Relaxed structures from a DFT study of these cases:
- (cyclopentadienyl)tris(dimethylamido)hafnium adsorbed on a full inhibitor layer of (dimethylamino)trimethylsilane (bound by SiMe3(NMe2) → SiC5H14N* + ½ H2; 2.0 per nm²) on bare W(110)
- the reaction HfCp(NMe2)3 → C11H22HfN3* + H* (by C-H scission; HfCp(NMe2)3 = (cyclopentadienyl)tris(dimethylamido)hafnium) at a full inhibitor layer of (dimethylamino)trimethylsilane (bound by SiMe3(NMe2) → SiC5H14N* + ½ H2; 2.0 per nm²) on bare W(110)
- the reaction HfCp(NMe2)3 → Hf(C5H5)(NMe2)2* + NMe2* (HfCp(NMe2)3 = (cyclopentadienyl)tris(dimethylamido)hafnium) at a full inhibitor layer of (dimethylamino)trimethylsilane (bound by SiMe3(NMe2) → SiC5H14N* + ½ H2; 2.0 per nm²) on bare W(110)
- the reaction [C5H14NSi]* + HfCp(NMe2)3 → NMe2* + [C5H14NSi]Hf(C5H5)(NMe2)2* (HfCp(NMe2)3 = (cyclopentadienyl)tris(dimethylamido)hafnium) at a full inhibitor layer of (dimethylamino)trimethylsilane (bound by SiMe3(NMe2) → SiC5H14N* + ½ H2; 2.0 per nm²) on bare W(110)
- (cyclopentadienyl)tris(dimethylamido)hafnium adsorbed on a full inhibitor layer of (dimethylamino)trimethylsilane (bound by SiMe3(NMe2) → SiC5H14N* + ½ H2; 2.0 per nm²), less one molecule per cell, on bare W(110)
- the reaction HfCp(NMe2)3 → C11H22HfN3* + H* (by C-H scission; HfCp(NMe2)3 = (cyclopentadienyl)tris(dimethylamido)hafnium) at a full inhibitor layer of (dimethylamino)trimethylsilane (bound by SiMe3(NMe2) → SiC5H14N* + ½ H2; 2.0 per nm²), less one molecule per cell, on bare W(110)

They can include metastable forms and reference structures, such as a clean host or a free molecule. Learned potentials proposed many of the starting structures, and made any amorphous part.

A slab (C26H65HfN6Si3W84), relaxed in r2SCAN+rVV10 with the first 42 atoms held:
185
Lattice="12.9382 0 0 -5.9863 11.47 0 0 0 30" pbc="T T F"
W 3.862 0.273 6
W 11.586 0.819 6
W 6.373 1.365 6
W 1.159 1.912 6
W 8.883 2.458 6
W 3.669 3.004 6
W -1.545 3.55 6
W 6.179 4.096 6
W 0.965 4.643 6
W 8.69 5.189 6
W 3.476 5.735 6
W -1.738 6.281 6
W 5.986 6.827 6
W 0.772 7.374 6
W 8.497 7.92 6
W 3.283 8.466 6
W -1.931 9.012 6
W 5.793 9.558 6
W 0.579 10.104 6
W -4.635 10.651 6
W 3.09 11.197 6
W 0 0 8.235
W 7.724 0.546 8.235
W 2.51 1.092 8.235
W 10.235 1.639 8.235
W 5.021 2.185 8.235
W -0.193 2.731 8.235
W 7.531 3.277 8.235
W 2.317 3.823 8.235
W 10.042 4.37 8.235
W 4.828 4.916 8.235
W -0.386 5.462 8.235
W 7.338 6.008 8.235
W 2.124 6.554 8.235
W -3.09 7.101 8.235
W 4.635 7.647 8.235
W -0.579 8.193 8.235
W 7.145 8.739 8.235
W 1.931 9.285 8.235
W -3.283 9.832 8.235
W 4.441 10.378 8.235
W -0.772 10.924 8.235
W 5.805 9.547 10.444
W 3.868 0.27 10.475
W 11.585 0.823 10.469
W 6.368 1.379 10.465
W 1.168 1.918 10.478
W 8.883 2.458 10.488
W 3.668 2.987 10.473
W -1.541 3.551 10.463
W 6.184 4.114 10.475
W 0.957 4.64 10.474
W 8.684 5.183 10.488
W 3.473 5.725 10.464
W -1.744 6.266 10.481
W 5.981 6.829 10.469
W 0.775 7.386 10.478
W 8.488 7.905 10.476
W 3.282 8.472 10.476
W -1.934 9.015 10.465
W 0.583 10.111 10.486
W -4.624 10.668 10.477
W 3.073 11.186 10.472
W 0.029 0.029 12.609
W 10.274 1.648 12.615
W 5.064 2.176 12.605
W 2.29 3.866 12.636
W 4.787 4.922 12.611
W -0.408 5.475 12.637
W 2.118 6.577 12.62
W -3.113 7.086 12.626
W 4.597 7.669 12.602
W -0.594 8.187 12.62
W 7.133 8.767 12.605
W -3.275 9.817 12.614
W 4.437 10.353 12.615
W -0.744 10.917 12.616
W 7.766 0.51 12.674
W -0.185 2.709 12.676
W 7.557 3.256 12.664
W 9.992 4.38 12.722
W 7.306 6.057 12.74
W 2.52 1.085 12.76
W 1.883 9.238 12.801
C 9.421 0.258 14.308
C 0.754 3.548 14.533
H 4.258 10.899 14.486
C 8.951 3.776 14.647
H 1.801 4.017 14.626
H 7.918 3.285 14.714
H 9.975 1.12 14.769
H 0.168 4.345 15.03
H 4.611 1.703 15.127
N 7.187 6.061 15.124
H 12.451 0.06 15.224
N 2.544 1.274 15.153
H 9.553 3.03 15.184
H 5.097 5.741 15.157
H -2.803 7.294 15.17
N 1.868 9.327 15.182
H 6.064 4.263 15.337
H 6.132 7.878 15.339
H 7.894 8.056 15.315
H -0.215 9.741 15.335
H 3.592 3.117 15.391
H 2.445 7.309 15.378
H 0.221 8.03 15.434
H -4.126 10.751 15.418
H 3.788 8.457 15.456
H -2.372 10.956 15.483
H 6.102 0.546 15.613
C 3.704 2.061 15.633
C 6.004 5.316 15.618
Si 1.002 2.087 15.68
Si 8.696 5.258 15.736
C 7.074 7.432 15.677
C 0.518 9.042 15.735
Si 2.384 11.009 15.682
C 2.754 8.289 15.762
C -3.327 11.402 15.776
C -0.322 0.811 16.005
H -1.921 6.017 15.979
C -2.887 6.527 15.952
H 11.67 1.341 16.147
C 6.938 0.547 16.307
H 7.27 1.584 16.416
H 3.843 1.938 16.715
H 5.91 5.407 16.704
H 7.079 7.413 16.777
H 0.528 9.095 16.834
H 2.62 0.005 16.873
H -0.093 0.289 16.941
H -3.032 7.045 16.907
H 2.68 8.287 16.856
H 4.472 10.345 16.929
H 3.243 5.729 17.159
C 3.514 10.809 17.175
H 6.609 0.188 17.287
C 1.314 2.774 17.41
H 1.941 3.666 17.411
H 0.005 5.329 17.429
H 1.135 6.69 17.42
H 7.663 3.821 17.536
C 8.366 4.656 17.493
H 9.712 0.331 17.587
H 0.353 3.057 17.85
H 9.314 4.311 17.921
H -0.538 6.937 17.925
C 0.31 6.237 17.973
H 3.042 10.221 17.967
H 1.762 2.033 18.08
H 7.987 5.445 18.149
C 3.776 5.812 18.096
H 4.497 7.926 18.09
C 4.449 6.962 18.576
H 3.581 3.765 18.958
C 3.974 4.768 19.036
N 0.682 5.951 19.343
H 1.121 10.064 19.353
H -0.716 4.377 19.559
H 0.203 8.569 19.635
C 5.046 6.632 19.814
C -0.421 5.323 20.041
H -1.312 5.971 20.04
C 4.75 5.279 20.098
Hf 2.471 6.512 20.139
C 0.949 9.239 20.062
H 3.417 10.241 20.228
H 5.628 7.296 20.436
N 2.174 8.522 20.356
C 3.163 9.421 20.917
H 5.055 4.738 20.981
H 0.522 9.69 20.972
H -0.153 5.113 21.076
H 4.085 8.89 21.161
H 2.688 3.826 21.551
H 2.796 9.883 21.846
N 2.257 5.828 22.045
C 2.463 4.445 22.423
H 1.563 4.026 22.897
H 1.746 7.668 22.909
H 3.29 4.332 23.142
C 1.903 6.629 23.199
H 0.978 6.263 23.669
H 2.688 6.6 23.97

A slab (C26H65HfN6Si3W84), relaxed in r2SCAN+rVV10 with the first 42 atoms held:
185
Lattice="12.9382 0 0 -5.9863 11.47 0 0 0 30" pbc="T T F"
W 3.862 0.273 6
W 11.586 0.819 6
W 6.373 1.365 6
W 1.159 1.912 6
W 8.883 2.458 6
W 3.669 3.004 6
W -1.545 3.55 6
W 6.179 4.096 6
W 0.965 4.643 6
W 8.69 5.189 6
W 3.476 5.735 6
W -1.738 6.281 6
W 5.986 6.827 6
W 0.772 7.374 6
W 8.497 7.92 6
W 3.283 8.466 6
W -1.931 9.012 6
W 5.793 9.558 6
W 0.579 10.104 6
W -4.635 10.651 6
W 3.09 11.197 6
W 0 0 8.235
W 7.724 0.546 8.235
W 2.51 1.092 8.235
W 10.235 1.639 8.235
W 5.021 2.185 8.235
W -0.193 2.731 8.235
W 7.531 3.277 8.235
W 2.317 3.823 8.235
W 10.042 4.37 8.235
W 4.828 4.916 8.235
W -0.386 5.462 8.235
W 7.338 6.008 8.235
W 2.124 6.554 8.235
W -3.09 7.101 8.235
W 4.635 7.647 8.235
W -0.579 8.193 8.235
W 7.145 8.739 8.235
W 1.931 9.285 8.235
W -3.283 9.832 8.235
W 4.441 10.378 8.235
W -0.772 10.924 8.235
W 5.805 9.547 10.444
W 3.868 0.269 10.475
W 11.585 0.822 10.468
W 6.368 1.379 10.464
W 1.168 1.917 10.478
W 8.883 2.459 10.487
W 3.668 2.986 10.471
W -1.541 3.551 10.464
W 6.185 4.115 10.474
W 0.957 4.64 10.474
W 8.685 5.184 10.488
W 3.473 5.725 10.463
W -1.744 6.265 10.481
W 5.981 6.83 10.469
W 0.775 7.385 10.479
W 8.489 7.906 10.477
W 3.281 8.471 10.476
W -1.933 9.015 10.465
W 0.583 10.11 10.486
W -4.623 10.669 10.477
W 3.072 11.186 10.472
W 0.027 0.029 12.61
W 10.272 1.648 12.613
W 5.062 2.177 12.603
W 2.294 3.865 12.633
W 4.79 4.922 12.609
W -0.405 5.468 12.642
W 2.122 6.58 12.62
W -3.11 7.085 12.625
W 4.598 7.67 12.603
W -0.594 8.185 12.621
W 7.133 8.768 12.605
W -3.275 9.819 12.615
W 4.434 10.353 12.615
W -0.747 10.919 12.617
W 7.763 0.512 12.672
W -0.185 2.707 12.675
W 7.556 3.258 12.663
W 9.992 4.379 12.726
W 7.305 6.058 12.742
W 2.519 1.085 12.763
W 1.88 9.239 12.805
C 9.415 0.263 14.306
C 0.748 3.575 14.52
H 4.244 10.897 14.49
H 1.803 4.03 14.614
H 7.912 3.294 14.712
C 8.948 3.779 14.65
H 9.971 1.123 14.768
H 0.177 4.378 15.026
H 4.602 1.729 15.126
H 5.096 5.752 15.149
N 7.187 6.067 15.121
H 12.434 0.079 15.221
N 2.535 1.292 15.151
H 9.545 3.031 15.188
H -2.782 7.282 15.172
N 1.864 9.338 15.182
H 6.059 4.272 15.338
H 6.136 7.886 15.339
H 7.898 8.061 15.311
H -0.224 9.724 15.333
H 3.578 3.139 15.394
H 2.462 7.327 15.388
H 3.795 8.488 15.449
H -4.138 10.771 15.425
H 0.235 8.022 15.454
H -2.385 10.973 15.487
H 6.041 0.485 15.626
C 3.693 2.082 15.633
C 6.001 5.326 15.614
Si 0.989 2.107 15.666
Si 8.693 5.261 15.738
C 7.078 7.438 15.674
C 0.52 9.041 15.742
Si 2.362 11.026 15.675
C 2.765 8.312 15.763
C -3.339 11.423 15.78
C -0.333 0.83 16
H -1.925 6.012 16.019
C -2.889 6.527 15.962
H 11.661 1.361 16.15
C 6.902 0.555 16.286
H 7.196 1.608 16.321
H 3.831 1.957 16.715
H 5.903 5.422 16.7
H 7.085 7.419 16.774
H 0.531 9.109 16.84
H 2.61 0.031 16.877
H -0.095 0.31 16.935
H -3.051 7.059 16.907
H 2.698 8.318 16.858
H 4.442 10.389 16.95
H 3.224 5.761 17.168
C 3.477 10.847 17.181
H 6.619 0.243 17.297
C 1.288 2.806 17.394
H 1.919 3.695 17.396
H 7.65 3.827 17.535
C 8.355 4.66 17.495
H 0.039 5.404 17.469
H 1.136 6.791 17.513
H 9.66 0.373 17.589
H 0.324 3.096 17.822
H 9.301 4.312 17.925
C 0.324 6.296 18.049
H -0.541 6.978 18.032
H 2.999 10.26 17.97
H 1.726 2.068 18.074
C 3.78 5.827 18.093
H 4.522 7.932 18.097
H 7.976 5.45 18.15
C 4.475 6.964 18.572
H 3.574 3.774 18.938
C 3.983 4.771 19.019
N 0.712 5.966 19.404
H 1.113 10.062 19.464
H -0.66 4.365 19.582
C 5.091 6.614 19.796
H 0.234 8.554 19.803
C -0.371 5.296 20.093
C 4.784 5.261 20.072
H -1.271 5.931 20.129
Hf 2.521 6.514 20.165
C 1.001 9.231 20.18
H 3.426 10.29 20.197
H 5.692 7.262 20.415
N 2.254 8.53 20.383
H 5.1 4.707 20.943
C 3.263 9.443 20.881
H 4.22 8.938 21.021
H -0.084 5.053 21.116
H 0.633 9.673 21.119
H 2.772 3.825 21.58
H 2.97 9.868 21.853
N 2.33 5.825 22.071
C 2.551 4.446 22.452
H 1.66 4.021 22.937
H 1.818 7.666 22.937
H 3.386 4.341 23.163
C 1.981 6.627 23.226
H 1.06 6.258 23.704
H 2.771 6.603 23.992

A slab (C26H65HfN6Si3W84), relaxed in r2SCAN+rVV10 with the first 42 atoms held:
185
Lattice="12.9382 0 0 -5.9863 11.47 0 0 0 30" pbc="T T F"
W 3.862 0.273 6
W 11.586 0.819 6
W 6.373 1.365 6
W 1.159 1.912 6
W 8.883 2.458 6
W 3.669 3.004 6
W -1.545 3.55 6
W 6.179 4.096 6
W 0.965 4.643 6
W 8.69 5.189 6
W 3.476 5.735 6
W -1.738 6.281 6
W 5.986 6.827 6
W 0.772 7.374 6
W 8.497 7.92 6
W 3.283 8.466 6
W -1.931 9.012 6
W 5.793 9.558 6
W 0.579 10.104 6
W -4.635 10.651 6
W 3.09 11.197 6
W 0 0 8.235
W 7.724 0.546 8.235
W 2.51 1.092 8.235
W 10.235 1.639 8.235
W 5.021 2.185 8.235
W -0.193 2.731 8.235
W 7.531 3.277 8.235
W 2.317 3.823 8.235
W 10.042 4.37 8.235
W 4.828 4.916 8.235
W -0.386 5.462 8.235
W 7.338 6.008 8.235
W 2.124 6.554 8.235
W -3.09 7.101 8.235
W 4.635 7.647 8.235
W -0.579 8.193 8.235
W 7.145 8.739 8.235
W 1.931 9.285 8.235
W -3.283 9.832 8.235
W 4.441 10.378 8.235
W -0.772 10.924 8.235
W 3.866 0.274 10.474
W 11.597 0.818 10.465
W 6.367 1.372 10.457
W 1.167 1.907 10.501
W 8.882 2.467 10.465
W 3.654 2.989 10.484
W -1.529 3.571 10.456
W 6.179 4.112 10.468
W 0.965 4.643 10.507
W 8.68 5.187 10.481
W 3.468 5.726 10.476
W -1.753 6.265 10.471
W 5.974 6.83 10.468
W 0.772 7.373 10.497
W 8.483 7.9 10.471
W 3.275 8.467 10.487
W -1.936 9.011 10.451
W 5.812 9.558 10.451
W 0.587 10.105 10.484
W -4.618 10.657 10.468
W 3.077 11.188 10.458
W 10.242 1.674 12.522
W 5.08 2.161 12.606
W 7.561 3.251 12.638
W 4.795 4.911 12.587
W -3.125 7.078 12.61
W 4.602 7.672 12.607
W -0.638 8.209 12.59
W 7.128 8.756 12.598
W -3.284 9.791 12.577
W 4.436 10.369 12.602
W -0.724 10.926 12.607
W 0.002 0.019 12.706
W 7.762 0.51 12.663
W -0.178 2.674 12.682
W 2.285 3.791 12.708
W 9.991 4.384 12.731
W -0.436 5.364 12.706
W 7.297 6.031 12.746
W 2.126 6.566 12.734
W 2.58 1.064 12.76
W 1.913 9.256 12.815
H 0.973 7.912 13.696
C 9.472 0.383 14.252
H 4.336 11.053 14.443
C 1.346 5.67 14.531
H 10.023 1.28 14.635
C 8.979 3.696 14.644
C -0.146 1.234 14.671
H 8.019 3.062 14.654
H 0.068 2.334 14.768
H -0.731 6.523 14.905
H 4.94 5.35 14.999
C -0.026 5.705 15.049
H -3.081 9.922 15.025
H 11.812 1.099 15.149
H 5.981 3.899 15.125
N 6.999 5.769 15.113
H -1.55 10.817 15.109
N 2.721 0.579 15.214
H 9.648 3.001 15.168
H 7.529 9.621 15.158
H 4.471 1.743 15.308
H 3.034 4.435 15.304
C 1.967 4.61 15.296
H -2.992 7.092 15.291
H 4.348 9.08 15.341
N 2.273 9.511 15.316
H 5.815 7.488 15.365
H 3.286 7.669 15.447
H 7.557 7.758 15.439
H 6.133 0.505 15.47
C 5.848 4.923 15.473
C -2.574 10.778 15.493
C 6.761 7.085 15.729
H 0.203 9.542 15.671
Si 2.508 11.251 15.71
H 3.015 2.574 15.842
Si 8.52 5.065 15.785
H 0.96 7.961 15.807
C 3.423 8.702 15.782
Si 1.032 0.456 15.865
C 3.535 1.627 15.864
C -0.225 4.607 15.961
C 1.089 9.024 16.03
C 1.014 3.972 16.125
C -3.251 6.46 16.15
C 7.499 10.148 16.112
C 6.914 0.615 16.216
H 7.111 1.686 16.317
H -1.171 4.261 16.359
H 6.467 10.11 16.475
H 5.684 4.931 16.556
H -2.324 6.078 16.58
H -1.315 8.316 16.638
H -2.527 10.587 16.577
H 1.185 3.129 16.767
H 6.724 7.014 16.828
H -4.807 9.63 16.838
H 3.778 1.354 16.901
H -3.706 7.098 16.911
H 3.496 8.721 16.875
H 1.189 9.154 17.117
H 4.617 11.037 17.089
H 6.572 0.24 17.186
C 3.605 11.419 17.233
H 3.684 5.094 17.404
H 9.669 1.014 17.476
H 7.436 3.53 17.486
C 8.142 4.362 17.5
H 4.529 6.642 17.567
C 1.003 1.058 17.67
Hf 0.738 5.979 17.689
C -1.333 8.429 17.722
H 0.009 1.451 17.904
H 9.075 3.983 17.931
H 1.731 1.812 17.966
H -2.388 8.427 18.032
H -0.932 9.424 17.973
C 3.821 5.957 18.056
H 3.175 10.92 18.107
H 7.758 5.119 18.19
H 1.16 0.19 18.317
N 2.559 6.606 18.321
N -0.597 7.377 18.39
H -1.609 4.618 18.687
H 4.298 5.606 18.985
H 3.493 8.382 18.995
H -0.952 3.056 19.222
N 0.435 4.667 19.193
C 2.725 7.656 19.307
C -0.904 4.145 19.377
H 1.793 8.202 19.463
C -0.84 7.49 19.822
H 2.35 4.542 20.026
H -1.905 7.347 20.057
H 1.389 3.056 20.17
C 1.345 4.155 20.191
H -0.564 8.491 20.19
H 3.05 7.248 20.276
H -1.27 4.346 20.395
H -0.262 6.755 20.382
H 1.029 4.443 21.206

A slab (C26H65HfN6Si3W84), relaxed in r2SCAN+rVV10 with the first 42 atoms held:
185
Lattice="12.9382 0 0 -5.9863 11.47 0 0 0 30" pbc="T T F"
W 3.862 0.273 6
W 11.586 0.819 6
W 6.373 1.365 6
W 1.159 1.912 6
W 8.883 2.458 6
W 3.669 3.004 6
W -1.545 3.55 6
W 6.179 4.096 6
W 0.965 4.643 6
W 8.69 5.189 6
W 3.476 5.735 6
W -1.738 6.281 6
W 5.986 6.827 6
W 0.772 7.374 6
W 8.497 7.92 6
W 3.283 8.466 6
W -1.931 9.012 6
W 5.793 9.558 6
W 0.579 10.104 6
W -4.635 10.651 6
W 3.09 11.197 6
W 0 0 8.235
W 7.724 0.546 8.235
W 2.51 1.092 8.235
W 10.235 1.639 8.235
W 5.021 2.185 8.235
W -0.193 2.731 8.235
W 7.531 3.277 8.235
W 2.317 3.823 8.235
W 10.042 4.37 8.235
W 4.828 4.916 8.235
W -0.386 5.462 8.235
W 7.338 6.008 8.235
W 2.124 6.554 8.235
W -3.09 7.101 8.235
W 4.635 7.647 8.235
W -0.579 8.193 8.235
W 7.145 8.739 8.235
W 1.931 9.285 8.235
W -3.283 9.832 8.235
W 4.441 10.378 8.235
W -0.772 10.924 8.235
W 5.81 9.557 10.448
W 3.867 0.276 10.473
W 11.599 0.818 10.464
W 6.368 1.374 10.455
W 1.168 1.906 10.499
W 8.884 2.469 10.465
W 3.656 2.99 10.486
W -1.525 3.571 10.458
W 6.182 4.113 10.467
W 0.969 4.642 10.505
W 8.68 5.188 10.482
W 3.47 5.731 10.471
W -1.754 6.262 10.468
W 5.973 6.831 10.47
W 0.771 7.373 10.496
W 8.48 7.899 10.472
W 3.272 8.466 10.49
W -1.933 9.007 10.454
W 0.586 10.106 10.488
W -4.619 10.658 10.465
W 3.076 11.189 10.459
W 10.254 1.684 12.52
W 5.092 2.159 12.602
W 7.572 3.254 12.638
W 4.796 4.91 12.589
W -3.133 7.088 12.609
W 4.585 7.671 12.61
W -0.625 8.196 12.587
W 7.113 8.756 12.6
W -3.3 9.799 12.569
W 4.432 10.374 12.598
W -0.723 10.938 12.618
W 0.006 0.017 12.706
W 7.777 0.528 12.666
W -0.166 2.68 12.683
W 2.292 3.79 12.692
W 9.996 4.394 12.729
W -0.425 5.398 12.705
W 7.284 6.033 12.745
W 2.107 6.592 12.733
W 2.593 1.063 12.758
W 1.914 9.24 12.845
H 0.112 9.487 13.73
C 9.485 0.384 14.244
H 4.357 11.055 14.429
H 10.045 1.291 14.605
C 1.284 5.794 14.567
C -0.123 1.185 14.683
H 8.038 3.091 14.667
C 8.991 3.732 14.652
H 0.047 2.293 14.772
H -0.793 6.652 14.933
H 4.93 5.23 14.993
C -0.105 5.82 15.042
H 6.041 3.836 15.141
N 6.969 5.754 15.106
H -2.874 9.984 15.072
H -1.421 10.994 15.14
N 2.771 0.627 15.209
H 11.841 1.019 15.162
H 9.668 3.046 15.177
H -3.012 7.156 15.225
H 7.951 9.532 15.19
H 4.45 1.894 15.338
H 2.929 4.491 15.325
C 1.87 4.709 15.326
H 4.335 9.039 15.299
N 2.271 9.514 15.316
H 5.674 7.382 15.391
H 7.392 7.785 15.392
H 6.237 0.694 15.484
C 5.859 4.857 15.474
H 3.246 7.651 15.451
C -2.442 10.883 15.524
C 6.662 7.057 15.719
Si 2.554 11.252 15.721
H 2.926 2.649 15.792
Si 8.52 5.116 15.775
H 0.881 8.019 15.76
C 3.414 8.684 15.767
H 0.227 9.653 15.816
Si 1.09 0.424 15.856
C 3.5 1.736 15.86
C -0.355 4.666 15.87
C 0.869 4.012 16.053
C -3.297 6.557 16.1
C 1.094 9.047 16.062
C 7.657 10.088 16.082
H -1.317 4.329 16.23
H 6.576 9.96 16.196
C 7.001 0.676 16.257
H 7.285 1.713 16.456
H 1.002 3.115 16.627
H 5.69 4.875 16.556
H -2.385 6.22 16.595
H -2.383 10.728 16.613
H -1.295 8.348 16.666
H 6.673 6.996 16.819
H 9.139 7.227 16.803
H 3.71 1.505 16.914
H 3.512 8.716 16.857
H -4.786 9.658 16.957
H 1.267 9.088 17.147
H 4.681 10.947 17.051
H 6.6 0.254 17.184
C 3.691 11.376 17.217
H 9.811 0.969 17.449
H 3.721 5.16 17.36
H 7.5 3.596 17.532
C 8.18 4.45 17.512
Hf 0.766 5.952 17.62
H 4.545 6.713 17.579
C 1.081 0.977 17.671
C -1.32 8.396 17.754
H 1.417 1.976 17.942
H 9.128 4.117 17.947
H 0.059 0.857 18.045
C 3.835 6.008 18.036
H -2.378 8.401 18.054
H -0.899 9.366 18.067
H 3.261 10.905 18.106
H 1.7 0.268 18.231
H 7.778 5.215 18.182
N 2.559 6.629 18.293
N -0.613 7.29 18.366
H -1.459 4.299 18.494
H 4.301 5.639 18.964
H 3.43 8.429 18.993
N 0.538 4.586 19.097
H -0.682 2.85 19.161
C -0.752 3.944 19.249
C 2.69 7.669 19.293
H 1.737 8.175 19.461
C -0.893 7.316 19.796
H 2.412 4.667 20.027
H -1.966 7.171 19.993
H 1.586 3.102 20.176
H -1.193 4.168 20.232
C 1.44 4.193 20.155
H -0.618 8.289 20.233
H -0.337 6.542 20.324
H 3.033 7.258 20.255
H 1.047 4.478 21.144

A slab (C15H42N3Si3W84), relaxed in r2SCAN+rVV10 with the first 42 atoms held:
147
Lattice="12.9382 0 0 -5.9863 11.47 0 0 0 25" pbc="T T F"
W 3.862 0.273 6
W 11.586 0.819 6
W 6.373 1.365 6
W 1.159 1.912 6
W 8.883 2.458 6
W 3.669 3.004 6
W -1.545 3.55 6
W 6.179 4.096 6
W 0.965 4.643 6
W 8.69 5.189 6
W 3.476 5.735 6
W -1.738 6.281 6
W 5.986 6.827 6
W 0.772 7.374 6
W 8.497 7.92 6
W 3.283 8.466 6
W -1.931 9.012 6
W 5.793 9.558 6
W 0.579 10.104 6
W -4.635 10.651 6
W 3.09 11.197 6
W 0 0 8.235
W 7.724 0.546 8.235
W 2.51 1.092 8.235
W 10.235 1.639 8.235
W 5.021 2.185 8.235
W -0.193 2.731 8.235
W 7.531 3.277 8.235
W 2.317 3.823 8.235
W 10.042 4.37 8.235
W 4.828 4.916 8.235
W -0.386 5.462 8.235
W 7.338 6.008 8.235
W 2.124 6.554 8.235
W -3.09 7.101 8.235
W 4.635 7.647 8.235
W -0.579 8.193 8.235
W 7.145 8.739 8.235
W 1.931 9.285 8.235
W -3.283 9.832 8.235
W 4.441 10.378 8.235
W -0.772 10.924 8.235
W 3.867 0.27 10.472
W 11.589 0.82 10.48
W 6.367 1.375 10.457
W 1.159 1.898 10.49
W 8.883 2.464 10.481
W 3.663 2.989 10.466
W -1.537 3.558 10.46
W 6.186 4.115 10.47
W 0.957 4.633 10.475
W 8.685 5.188 10.488
W 3.475 5.731 10.463
W -1.745 6.267 10.473
W 5.981 6.833 10.473
W 0.778 7.38 10.484
W 8.485 7.907 10.474
W 3.28 8.468 10.481
W -1.933 9.01 10.459
W 5.813 9.561 10.457
W 0.581 10.104 10.487
W -4.621 10.662 10.475
W 3.072 11.181 10.463
W 10.219 1.654 12.561
W 5.075 2.174 12.591
W 2.313 3.812 12.613
W 4.803 4.913 12.602
W -0.403 5.431 12.638
W 2.117 6.537 12.625
W -3.105 7.087 12.618
W 4.601 7.667 12.607
W -0.596 8.176 12.616
W 7.127 8.778 12.613
W -3.291 9.818 12.593
W 4.422 10.356 12.618
W -0.743 10.908 12.614
W 0.006 0.039 12.72
W 7.749 0.497 12.664
W -0.183 2.735 12.681
W 7.557 3.266 12.661
W 9.999 4.38 12.732
W 7.307 6.05 12.748
W 2.568 1.087 12.76
W 1.879 9.218 12.81
C 9.404 0.266 14.294
H 4.286 10.95 14.477
C -0.219 1.312 14.62
C 8.968 3.753 14.649
H 9.895 1.161 14.747
H -0.259 2.451 14.706
H 7.946 3.238 14.71
H 11.77 1.017 15.086
H 5.091 5.72 15.139
N 7.185 6.019 15.149
N 2.733 1.032 15.181
H 4.428 2.298 15.191
H 9.586 3.016 15.179
H -2.763 7.218 15.218
N 1.905 9.324 15.215
H -1.466 11.401 15.171
H 6.182 7.868 15.349
H 7.949 7.976 15.334
H -2.92 10.401 15.319
H 2.896 3.141 15.42
H 6.039 4.239 15.377
H 2.516 7.315 15.413
H 3.845 8.481 15.414
H -0.177 9.697 15.416
H 0.288 7.994 15.483
H 6.309 0.939 15.555
C 5.983 5.298 15.63
C -2.457 11.339 15.63
C 3.446 2.234 15.677
C 7.105 7.39 15.695
Si 2.398 11.016 15.689
Si 8.694 5.212 15.758
C 2.83 8.301 15.771
C 0.573 9.005 15.792
H 7.637 9.969 15.756
Si 1.058 0.922 15.89
C -2.886 6.471 16.012
H -1.928 5.945 16.08
C 7.003 0.621 16.329
C -5.246 10.687 16.574
H 7.486 1.519 16.73
H 5.866 5.413 16.715
H -2.335 11.341 16.725
H 3.597 2.182 16.764
H 7.108 7.382 16.796
H 2.809 8.309 16.868
H 0.604 9.045 16.891
H 4.467 10.292 16.925
H 1.035 3.171 17.002
H -3.056 7.007 16.952
H 6.717 10.708 17.07
H 6.459 0.145 17.15
C 3.573 10.875 17.154
C 0.922 2.132 17.319
H -4.508 10.346 17.301
H 9.88 0.415 17.428
H 7.6 3.776 17.521
C 8.351 4.569 17.499
H -0.081 2.024 17.744
H 9.282 4.153 17.899
H 3.098 10.435 18.035
H 1.637 1.94 18.123
H 8.032 5.356 18.188
